Relaxed structures from a DFT study of interstitial H near the interface of orthorhombic Hf0.5Zr0.5O2(100) on amorphous SiO2

They can include metastable forms and reference structures, such as a clean host or a free molecule. Learned potentials proposed many of the starting structures, and made any amorphous part.

A periodic cell (HHf25O174Si37Zr25, charge +1), relaxed in r2SCAN:
262
Lattice="11.3069 0 0 0.0483 11.343 0 0 0 25.8547" pbc="T T T"
O 9.684 8.08 0.029
O 6.71 1.143 0.086
O 11.277 10.273 0.061
O 9.33 1.954 0.231
O 2.868 6.033 0.173
O 4.926 7.673 0.205
O 7.239 8.833 0.216
O 0.323 6.812 0.334
O 4.885 4.142 0.385
H 9.059 10.067 0.417
O 2.518 10.944 0.356
Zr 2.472 1.862 0.927
Zr 9.127 4.148 0.916
Hf 1.092 4.977 0.907
Hf 3.549 9.281 1.048
Zr 6.695 10.733 1.137
O 8.835 10.72 1.109
Zr 11.311 8.612 1.246
Hf 10.534 0.685 1.345
Hf 5.932 2.81 1.325
Zr 4.645 5.859 1.295
Hf 8.224 7.414 1.412
O 4.302 1.589 1.751
O 10.935 3.664 1.784
O 6.592 6.244 1.866
O 1.873 8.483 1.898
O 5.267 10.073 2.332
O 0.968 1.079 2.423
O 7.697 3.329 2.401
O 2.047 3.413 2.413
O 8.899 5.613 2.564
O 4.169 7.898 2.641
O 9.908 7.917 2.591
O 6.551 0.956 2.67
O 3.227 5.584 2.671
O 10.899 10.292 2.682
O 0.72 6.122 2.908
O 7.507 8.803 2.893
O 9.768 1.59 3.016
O 5.307 4.033 2.986
O 3.01 10.738 3.037
Zr 4.613 0.504 3.599
Zr 0.289 2.84 3.59
Zr 2.445 7.315 3.638
Zr 7.078 5.107 3.652
Hf 5.671 8.588 3.927
Zr 9.286 9.604 3.855
Hf 7.971 1.811 3.987
Hf 3.45 4.072 4.015
Hf 10.342 6.258 4.011
Hf 1.241 10.866 3.965
O 3.518 1.982 4.426
O 10.347 4.212 4.476
O 5.863 6.552 4.456
O 1.216 8.776 4.463
O 8.147 11.11 4.474
O 0.507 1.264 4.995
O 7.313 3.547 5.043
O 5.102 10.322 4.99
O 2.775 5.806 5.126
O 9.61 8.04 5.091
O 1.695 3.54 5.209
O 8.496 5.808 5.21
O 3.962 8.083 5.234
O 6.201 1.286 5.282
O 10.743 10.348 5.304
O 7.05 8.819 5.601
O 9.19 2.001 5.72
O 4.713 4.252 5.695
O 0.221 6.493 5.7
O 2.479 11.065 5.688
Zr 2.325 1.783 6.273
Zr 9.125 4.064 6.299
Zr 4.593 6.346 6.283
Zr 0.117 8.6 6.309
Zr 6.88 10.892 6.266
Hf 10.379 0.626 6.613
Hf 5.88 2.868 6.647
Hf 8.135 7.403 6.607
Hf 3.676 9.681 6.599
Hf 1.395 5.115 6.666
O 4.16 1.716 7.147
O 10.973 3.961 7.145
O 6.45 6.217 7.092
O 1.969 8.542 7.106
O 8.703 10.815 7.144
O 0.848 1.117 7.584
O 9.914 7.936 7.643
O 5.436 10.226 7.625
O 7.646 3.42 7.704
O 3.179 5.645 7.696
O 8.799 5.675 7.839
O 4.308 7.975 7.841
O 11.058 10.206 7.837
O 6.554 1.152 7.947
O 2.018 3.38 7.925
O 0.777 6.264 8.327
O 7.529 8.55 8.298
O 9.784 1.743 8.4
O 5.259 3.926 8.405
O 3.087 10.804 8.353
Zr 6.961 5.205 8.92
Zr 2.541 7.426 8.889
Zr 9.237 9.732 8.891
Zr 4.774 0.638 8.954
Zr 0.201 2.877 8.952
Hf 1.244 10.82 9.149
Hf 10.234 6.413 9.184
Hf 7.953 1.92 9.348
Hf 5.724 8.698 9.283
Hf 3.447 4.032 9.351
O 1.229 8.76 9.631
O 5.713 6.599 9.665
O 10.331 4.348 9.808
O 8.289 11.267 9.937
O 3.544 1.957 9.967
O 0.643 1.208 10.109
O 9.628 8.151 10.226
O 5.178 10.458 10.235
O 2.746 5.821 10.257
O 7.324 3.696 10.407
O 8.433 5.973 10.397
O 10.732 10.378 10.366
O 3.917 8.201 10.526
O 6.205 1.452 10.615
O 1.625 3.54 10.62
O 7.049 8.944 10.918
O 4.685 4.293 11.04
O 11.332 6.542 11.013
O 9.19 2.198 11.131
O 2.278 10.831 11.114
Zr 2.204 1.55 11.518
Zr 9.066 4.277 11.5
Zr 4.475 6.403 11.452
Zr 0.165 8.665 11.45
Hf 10.041 0.414 11.678
Zr 6.771 10.956 11.674
Hf 8.267 7.561 11.836
Hf 1.256 5.264 11.861
Hf 5.929 3.044 12.118
O 6.409 6.388 12.146
O 1.867 8.217 12.272
Hf 3.384 9.51 12.315
O 10.89 3.986 12.515
O 0.302 1.48 12.621
O 8.5 11.103 12.574
O 3.036 5.803 12.84
O 9.919 8.191 12.88
O 3.509 0.977 12.951
O 8.805 5.815 12.992
O 11.016 10.332 12.95
O 6.122 1.264 13.133
O 5.205 10.383 13.086
O 7.476 3.817 13.227
O 4.64 7.758 13.174
O 1.923 3.277 13.261
Si 0.309 2.873 13.424
O 7.316 8.307 13.516
O 4.557 3.414 13.573
Si 6.133 7.256 13.564
Si 4.829 0.499 13.782
O 0.823 5.852 13.778
Si 10.368 9.282 14.024
Si 7.838 5.163 14.149
O 2.726 9.862 14.164
Si 2.302 6.116 14.332
Si 3.186 3.5 14.388
O 6.513 6.038 14.609
O 0.339 8.704 14.812
O 11.079 2.688 14.885
O 9.236 9.607 15.13
O 2.91 4.875 15.182
O 2.575 7.439 15.19
Si 1.906 8.921 15.178
O 4.786 0.662 15.404
O 2.869 2.325 15.461
O 8.719 4.979 15.483
O 0.39 0.281 15.979
Si 11.084 1.752 16.205
Si 4.112 1.815 16.362
O 9.549 7.349 16.434
O 5.047 3.152 16.518
O 9.523 1.557 16.578
Si 9.246 8.938 16.626
Si 9.434 5.764 16.722
O 1.825 9.537 16.691
O 10.821 4.992 17.05
Si 0.588 10.479 17.145
O 0.55 2.608 17.339
O 7.494 3.067 17.268
O 7.819 9.137 17.421
O 10.49 9.669 17.39
Si 6.042 3.583 17.722
Si 8.684 2.152 17.822
O 3.691 1.375 17.868
Si 11.071 3.79 18.126
O 6.107 5.159 18.12
O 8.648 5.575 18.105
O 0.92 11.293 18.506
O 8.043 0.924 18.64
O 9.71 3.076 18.684
Si 7.092 8.908 18.884
O 5.573 2.752 19.026
Si 7.342 5.805 18.99
O 5.474 9.058 19.155
Si 4.272 1.843 19.328
O 7.315 7.375 19.299
O 0.618 4.312 19.366
O 1.242 6.895 19.685
Si 8.445 0.064 19.943
O 7.803 9.951 19.898
Si 0.316 10.943 19.964
O 10.074 11.282 20.025
O 4.753 0.541 20.132
O 0.513 9.362 20.111
O 3.071 8.734 20.346
O 3.295 2.653 20.36
O 7.472 5.045 20.405
Si 1.124 5.433 20.377
Si 1.544 8.232 20.557
Si 4.677 8.783 20.563
O 2.595 5.09 20.918
O 0.982 0.435 21.131
O 5.06 4.387 21.147
O 7.993 0.89 21.233
O 5.153 7.421 21.311
Si 3.559 3.907 21.388
Si 4.707 0.143 21.704
Si 6.561 4.606 21.659
O 0.157 5.54 21.681
O 5.047 9.91 21.674
O 1.138 7.93 22.105
O 7.168 3.24 22.245
O 3.28 0.429 22.347
Si 7.243 1.647 22.405
Si 1.708 0.651 22.537
O 5.777 0.992 22.569
O 6.473 5.753 22.808
Si 0.46 6.641 22.834
Si 5.438 6.999 22.849
O 3.394 3.672 22.994
O 1.412 2.126 23.141
O 4.07 6.679 23.642
O 10.412 6.859 23.69
O 6.16 8.199 23.7
O 1.268 10.909 23.657
O 8.129 1.422 23.752
O 1.591 6.194 23.89
Si 2.53 2.86 24.099
Si 2.815 6.949 24.657
O 3.35 1.76 24.945
Si 7.944 1.958 25.237
O 2.645 8.482 25.153
Si 5.874 8.658 25.197
Si 1.213 11.093 25.24
Si 10.193 6.51 25.268
O 1.888 3.598 25.455
O 10.686 4.842 25.499
O 7.458 3.463 25.608
O 5.225 10.117 25.557
O 0.648 1.232 25.739
O 8.656 5.965 25.808

A periodic cell (HHf25O174Si37Zr25, charge -1), relaxed in r2SCAN:
262
Lattice="11.3069 0 0 0.0483 11.343 0 0 0 25.8547" pbc="T T T"
O 9.699 7.955 0.01
O 11.215 10.23 0.028
O 6.433 1.145 0.108
O 2.879 5.985 0.141
O 4.941 7.621 0.2
O 0.353 6.742 0.301
O 7.259 8.794 0.278
O 9.332 1.871 0.366
O 4.904 4.133 0.356
O 2.471 10.903 0.359
Zr 2.442 1.817 0.937
Zr 9.103 4.033 0.876
Hf 1.091 4.94 0.934
Hf 3.602 9.296 1.053
Zr 6.897 10.77 1.118
Zr 11.329 8.565 1.183
Hf 5.956 2.799 1.304
Zr 4.654 5.826 1.283
Hf 10.48 0.56 1.432
Hf 8.254 7.36 1.403
O 4.253 1.617 1.786
O 10.932 3.66 1.814
O 6.607 6.165 1.835
O 8.808 10.68 1.84
O 1.902 8.42 1.867
O 5.411 10.067 2.34
O 0.962 1.057 2.442
O 7.713 3.325 2.443
O 2.043 3.389 2.43
O 3.211 5.568 2.648
O 8.916 5.594 2.575
O 4.198 7.901 2.644
O 9.957 7.9 2.556
O 6.542 1.02 2.692
O 11.081 10.192 2.685
O 0.722 6.106 2.923
O 5.299 4.043 2.994
O 7.545 8.533 3.039
O 3.062 10.688 2.999
O 9.82 1.583 3.121
Zr 4.66 0.495 3.558
Zr 0.276 2.831 3.593
Zr 7.088 5.106 3.628
Zr 2.454 7.31 3.602
Zr 9.283 9.672 3.712
Hf 5.692 8.582 3.926
Hf 7.975 1.802 4
Hf 3.456 4.051 3.993
Hf 10.323 6.281 3.992
Hf 1.297 10.859 3.957
O 3.525 1.951 4.442
O 10.354 4.217 4.508
O 5.833 6.514 4.464
O 1.277 8.773 4.489
O 8.112 11.085 4.532
O 0.54 1.256 5.017
O 5.097 10.327 5.003
O 7.319 3.544 5.06
O 2.783 5.793 5.113
O 9.605 8.062 5.064
O 1.704 3.533 5.223
O 8.492 5.812 5.215
O 3.965 8.071 5.245
O 6.202 1.288 5.306
O 10.741 10.362 5.261
O 4.702 4.228 5.711
O 0.215 6.498 5.709
O 6.979 8.799 5.687
O 2.495 11.053 5.707
O 9.192 2 5.757
Zr 2.341 1.779 6.26
Zr 9.134 4.069 6.284
Zr 4.606 6.333 6.255
Zr 0.105 8.61 6.252
Zr 6.88 10.88 6.267
Hf 10.399 0.614 6.587
Hf 5.889 2.866 6.643
Hf 1.397 5.116 6.639
Hf 8.153 7.413 6.574
Hf 3.687 9.662 6.587
O 6.459 6.212 7.099
O 1.961 8.54 7.119
O 4.17 1.718 7.173
O 10.98 3.958 7.157
O 8.708 10.819 7.167
O 0.852 1.116 7.589
O 9.92 7.945 7.642
O 7.652 3.422 7.721
O 3.176 5.642 7.692
O 5.43 10.224 7.651
O 8.812 5.678 7.836
O 11.07 10.202 7.816
O 2.026 3.376 7.932
O 4.313 7.968 7.853
O 6.561 1.147 7.969
O 0.781 6.252 8.336
O 7.543 8.547 8.33
O 9.793 1.738 8.423
O 5.266 3.938 8.418
O 3.092 10.804 8.367
Zr 4.772 0.634 8.948
Zr 0.203 2.878 8.937
Zr 6.967 5.217 8.899
Zr 2.534 7.426 8.863
Zr 9.247 9.734 8.872
Hf 1.245 10.822 9.127
Hf 10.238 6.423 9.167
Hf 7.959 1.927 9.339
Hf 3.449 4.042 9.331
Hf 5.728 8.703 9.275
O 1.235 8.762 9.641
O 5.716 6.605 9.677
O 10.332 4.354 9.811
O 3.555 1.965 9.981
O 8.31 11.275 9.969
O 0.66 1.206 10.104
O 9.633 8.156 10.233
O 2.751 5.824 10.257
O 5.183 10.46 10.252
O 7.323 3.704 10.414
O 8.434 5.983 10.393
O 10.74 10.382 10.353
O 3.916 8.208 10.542
O 6.213 1.458 10.629
O 1.623 3.545 10.623
O 7.044 8.95 10.942
O 4.682 4.297 11.049
O 0.03 6.55 11.013
O 9.189 2.211 11.142
O 2.287 10.832 11.117
Zr 4.482 6.407 11.444
Zr 0.168 8.672 11.437
Zr 2.206 1.554 11.504
Zr 9.07 4.286 11.484
Hf 10.022 0.417 11.655
Zr 6.774 10.964 11.676
Hf 1.261 5.269 11.844
Hf 8.269 7.567 11.825
Hf 5.932 3.048 12.101
O 6.417 6.388 12.151
O 1.861 8.232 12.292
Hf 3.386 9.512 12.298
O 10.891 4 12.51
O 0.292 1.486 12.609
O 8.501 11.114 12.594
O 3.032 5.815 12.838
O 9.918 8.199 12.88
O 11.016 10.344 12.937
O 3.499 0.99 12.962
O 8.809 5.819 12.988
O 6.115 1.273 13.142
O 5.198 10.389 13.092
O 7.473 3.817 13.231
O 4.645 7.755 13.184
O 1.919 3.283 13.261
Si 0.305 2.878 13.404
O 7.324 8.302 13.53
O 4.558 3.423 13.578
Si 6.138 7.255 13.564
Si 4.821 0.506 13.78
O 0.817 5.86 13.773
Si 10.364 9.3 14.008
Si 7.837 5.165 14.136
O 2.732 9.87 14.17
Si 2.294 6.129 14.323
Si 3.184 3.512 14.379
O 6.515 6.037 14.613
O 0.326 8.731 14.819
O 11.068 2.698 14.866
O 9.23 9.635 15.114
O 2.905 4.887 15.177
O 2.553 7.447 15.197
Si 1.899 8.937 15.173
O 4.776 0.664 15.408
O 2.867 2.345 15.465
O 8.723 4.987 15.473
O 0.384 0.297 15.97
Si 11.084 1.772 16.188
Si 4.108 1.824 16.358
O 9.52 7.373 16.428
O 5.059 3.15 16.512
O 9.527 1.579 16.579
Si 9.225 8.967 16.606
Si 9.427 5.784 16.706
O 1.809 9.555 16.692
O 10.823 5.028 17.039
Si 0.57 10.497 17.14
O 0.557 2.638 17.31
O 7.502 3.078 17.284
O 7.793 9.185 17.39
O 10.468 9.691 17.381
Si 6.043 3.587 17.718
Si 8.702 2.172 17.831
O 3.686 1.396 17.868
Si 11.088 3.82 18.104
O 6.097 5.169 18.092
O 8.641 5.581 18.087
O 0.877 11.331 18.497
O 8.076 0.941 18.651
O 9.733 3.104 18.678
Si 7.072 8.942 18.857
O 5.571 2.764 19.025
Si 7.329 5.829 18.957
O 7.3 7.402 19.229
O 5.459 9.086 19.16
Si 4.269 1.856 19.334
O 0.658 4.339 19.328
O 1.289 6.91 19.68
O 7.8 9.96 19.877
Si 8.44 0.073 19.964
Si 0.314 10.952 19.968
O 4.739 0.548 20.129
O 0.551 9.374 20.065
O 10.066 11.261 20.067
O 3.3 2.667 20.367
O 7.454 5.101 20.379
Si 1.148 5.446 20.366
O 3.089 8.745 20.408
Si 1.555 8.243 20.571
Si 4.7 8.81 20.596
O 2.603 5.092 20.93
O 0.982 0.438 21.133
O 5.054 4.415 21.148
O 7.949 0.884 21.237
O 5.209 7.457 21.328
Si 3.565 3.911 21.413
Si 6.563 4.637 21.642
O 0.158 5.542 21.645
Si 4.707 0.175 21.714
O 5.09 9.948 21.686
O 1.074 7.945 22.093
O 7.193 3.268 22.153
O 3.263 0.411 22.335
Si 7.237 1.69 22.417
Si 1.696 0.646 22.555
O 5.744 1.075 22.554
O 6.497 5.763 22.803
Si 0.454 6.623 22.828
Si 5.471 7.018 22.875
O 3.399 3.654 23.009
O 1.406 2.131 23.131
O 4.087 6.683 23.621
O 8.12 1.505 23.729
O 10.404 6.768 23.68
O 6.204 8.189 23.737
O 1.244 10.908 23.662
O 1.625 6.194 23.835
Si 2.526 2.836 24.117
Si 2.831 6.933 24.657
O 3.316 1.705 24.936
O 2.655 8.461 25.15
Si 5.902 8.64 25.245
Si 7.946 1.573 25.329
Si 10.19 6.409 25.266
Si 1.157 11.073 25.255
H 8.288 11.327 25.443
O 1.891 3.566 25.47
O 10.698 4.764 25.492
O 5.212 10.066 25.569
O 7.497 3.224 25.674
O 0.601 1.194 25.772
O 8.64 5.862 25.792

A periodic cell (HHf25O174Si37Zr25, net moment 1 μB), relaxed in r2SCAN:
262
Lattice="11.3069 0 0 0.0483 11.343 0 0 0 25.8547" pbc="T T T"
O 11.202 10.262 0.016
O 6.726 1.077 0.129
O 2.88 5.998 0.151
O 4.936 7.639 0.208
O 9.311 1.871 0.272
O 0.349 6.77 0.305
O 7.253 8.801 0.26
O 4.88 4.104 0.387
O 2.459 10.913 0.356
Zr 2.436 1.835 0.935
Zr 9.126 4.112 0.934
Hf 1.102 4.962 0.929
Hf 3.567 9.295 1.05
Zr 11.313 8.598 1.175
Zr 6.854 10.696 1.23
Hf 5.924 2.773 1.346
Zr 4.656 5.83 1.281
Hf 10.478 0.602 1.421
Hf 8.248 7.382 1.397
O 8.809 10.722 1.733
O 4.268 1.581 1.756
O 10.932 3.67 1.807
O 6.609 6.179 1.838
O 1.879 8.432 1.867
O 0.956 1.079 2.443
O 7.706 3.311 2.416
O 2.045 3.405 2.423
O 5.352 10.074 2.377
O 9.939 7.914 2.548
O 8.915 5.598 2.569
O 4.179 7.911 2.644
O 6.506 1.013 2.719
O 3.232 5.577 2.659
O 11.055 10.228 2.67
O 0.722 6.107 2.92
O 5.306 4.013 2.993
O 7.512 8.64 2.97
O 3.034 10.706 3.005
O 9.803 1.607 3.094
Zr 4.621 0.498 3.599
Zr 0.281 2.844 3.603
Zr 7.077 5.106 3.64
Zr 2.444 7.319 3.611
Zr 9.288 9.685 3.712
Hf 5.672 8.581 3.945
Hf 7.966 1.805 4.005
Hf 3.448 4.068 4.01
Hf 10.329 6.291 4.002
Hf 1.278 10.874 3.965
O 3.511 1.973 4.435
O 10.35 4.228 4.498
O 5.836 6.52 4.451
O 1.26 8.785 4.481
O 8.107 11.091 4.508
O 0.527 1.273 5.017
O 7.314 3.548 5.05
O 9.592 8.082 5.047
O 5.085 10.329 5.013
O 2.772 5.805 5.117
O 1.698 3.546 5.22
O 8.49 5.821 5.206
O 3.961 8.075 5.247
O 6.199 1.288 5.317
O 10.734 10.376 5.258
O 9.185 2.006 5.744
O 4.703 4.241 5.704
O 0.206 6.511 5.705
O 6.978 8.802 5.664
O 2.494 11.07 5.7
Zr 2.329 1.792 6.276
Zr 9.128 4.075 6.289
Zr 4.595 6.34 6.274
Zr 0.096 8.624 6.262
Zr 6.873 10.883 6.277
Hf 10.387 0.626 6.599
Hf 8.144 7.419 6.579
Hf 3.673 9.672 6.6
Hf 5.881 2.871 6.653
Hf 1.387 5.126 6.651
O 6.453 6.219 7.092
O 1.951 8.548 7.114
O 4.16 1.726 7.17
O 10.972 3.964 7.151
O 8.702 10.825 7.156
O 0.847 1.122 7.59
O 9.913 7.949 7.633
O 7.647 3.427 7.714
O 3.17 5.649 7.691
O 5.425 10.229 7.65
O 8.803 5.684 7.833
O 11.059 10.212 7.817
O 2.016 3.386 7.93
O 4.303 7.975 7.852
O 6.552 1.153 7.97
O 0.774 6.259 8.334
O 7.534 8.556 8.316
O 9.786 1.745 8.414
O 5.259 3.944 8.414
O 3.084 10.81 8.364
Zr 0.197 2.884 8.947
Zr 6.962 5.219 8.907
Zr 2.528 7.432 8.874
Zr 9.238 9.738 8.879
Zr 4.768 0.639 8.959
Hf 1.238 10.827 9.137
Hf 10.231 6.425 9.172
Hf 7.952 1.929 9.346
Hf 3.443 4.042 9.343
Hf 5.722 8.706 9.281
O 1.226 8.768 9.636
O 5.712 6.608 9.671
O 10.326 4.358 9.81
O 3.546 1.968 9.978
O 8.299 11.277 9.958
O 0.648 1.213 10.108
O 9.627 8.159 10.227
O 2.745 5.827 10.255
O 5.173 10.463 10.254
O 7.319 3.706 10.411
O 8.43 5.984 10.394
O 10.732 10.385 10.357
O 3.912 8.208 10.535
O 6.206 1.459 10.628
O 1.619 3.548 10.625
O 7.043 8.953 10.932
O 4.679 4.3 11.047
O 11.331 6.552 11.012
O 9.186 2.211 11.139
O 2.278 10.837 11.116
Zr 4.475 6.409 11.447
Zr 0.164 8.674 11.443
Zr 2.2 1.556 11.513
Zr 9.063 4.288 11.492
Hf 10.025 0.42 11.665
Zr 6.769 10.966 11.68
Hf 8.264 7.569 11.83
Hf 1.253 5.272 11.851
Hf 5.927 3.051 12.111
O 6.41 6.392 12.149
O 1.861 8.231 12.282
Hf 3.385 9.517 12.301
O 10.887 3.999 12.513
O 0.292 1.487 12.614
O 8.497 11.115 12.589
O 3.029 5.813 12.838
O 9.915 8.199 12.88
O 11.01 10.342 12.943
O 3.5 0.988 12.96
O 8.804 5.822 12.992
O 6.114 1.274 13.142
O 5.198 10.39 13.093
O 7.471 3.822 13.23
O 4.64 7.759 13.178
O 1.915 3.282 13.266
Si 0.301 2.879 13.413
O 7.317 8.308 13.523
O 4.554 3.424 13.578
Si 6.133 7.259 13.564
Si 4.821 0.507 13.784
O 0.816 5.861 13.776
Si 10.363 9.294 14.016
Si 7.835 5.168 14.144
O 2.728 9.871 14.164
Si 2.295 6.127 14.326
Si 3.181 3.511 14.385
O 6.512 6.043 14.613
O 0.331 8.723 14.815
O 11.06 2.692 14.872
O 9.231 9.618 15.125
O 2.904 4.887 15.18
O 2.562 7.448 15.192
Si 1.902 8.934 15.172
O 4.779 0.667 15.41
O 2.87 2.344 15.47
O 8.716 4.984 15.481
O 0.382 0.286 15.966
Si 11.082 1.76 16.192
Si 4.112 1.825 16.364
O 9.538 7.357 16.435
O 5.061 3.152 16.526
O 9.527 1.564 16.588
Si 9.238 8.948 16.618
Si 9.431 5.77 16.717
O 1.818 9.549 16.689
O 10.825 5.007 17.043
Si 0.578 10.489 17.137
O 0.56 2.62 17.314
O 7.507 3.072 17.294
O 7.811 9.152 17.414
O 10.481 9.679 17.386
Si 6.049 3.582 17.734
Si 8.704 2.162 17.84
O 3.689 1.39 17.873
Si 11.094 3.802 18.111
O 6.109 5.159 18.127
O 8.651 5.573 18.103
O 0.896 11.319 18.493
O 8.072 0.935 18.665
O 9.739 3.089 18.688
Si 7.092 8.916 18.88
O 5.578 2.749 19.036
Si 7.348 5.81 18.989
O 5.477 9.062 19.166
Si 4.272 1.845 19.337
O 0.67 4.32 19.332
O 7.323 7.381 19.282
O 1.283 6.897 19.677
O 7.808 9.951 19.895
Si 8.455 0.059 19.963
Si 0.329 10.946 19.961
O 4.741 0.535 20.132
O 0.557 9.368 20.076
O 10.081 11.256 20.059
O 3.307 2.656 20.376
O 7.48 5.061 20.407
Si 1.163 5.432 20.362
O 3.095 8.726 20.392
Si 1.561 8.23 20.563
Si 4.703 8.789 20.591
O 2.629 5.093 20.917
O 0.996 0.441 21.124
O 5.081 4.378 21.174
O 7.989 0.872 21.254
O 5.204 7.435 21.332
Si 3.577 3.905 21.412
Si 4.705 0.154 21.711
Si 6.584 4.615 21.672
O 0.182 5.522 21.652
O 5.079 9.926 21.687
O 1.098 7.931 22.092
O 7.211 3.248 22.231
O 3.273 0.412 22.351
Si 7.244 1.657 22.415
Si 1.703 0.651 22.545
O 5.76 1.038 22.557
O 6.505 5.758 22.821
Si 0.466 6.615 22.822
Si 5.472 7.009 22.877
O 3.398 3.663 23.011
O 1.409 2.133 23.131
O 4.093 6.671 23.636
O 10.413 6.777 23.672
O 6.186 8.201 23.735
O 1.238 10.919 23.656
O 8.115 1.425 23.762
O 1.622 6.189 23.852
Si 2.525 2.845 24.113
Si 2.832 6.935 24.655
O 3.32 1.721 24.942
H 8.628 10.464 24.895
O 2.658 8.466 25.147
Si 5.883 8.658 25.238
Si 1.152 11.096 25.245
Si 7.937 1.905 25.268
Si 10.201 6.44 25.259
O 1.887 3.579 25.467
O 10.697 4.789 25.504
O 7.451 3.409 25.63
O 5.222 10.092 25.604
O 0.602 1.22 25.769
O 8.655 5.893 25.804
O 9.693 7.988 25.849
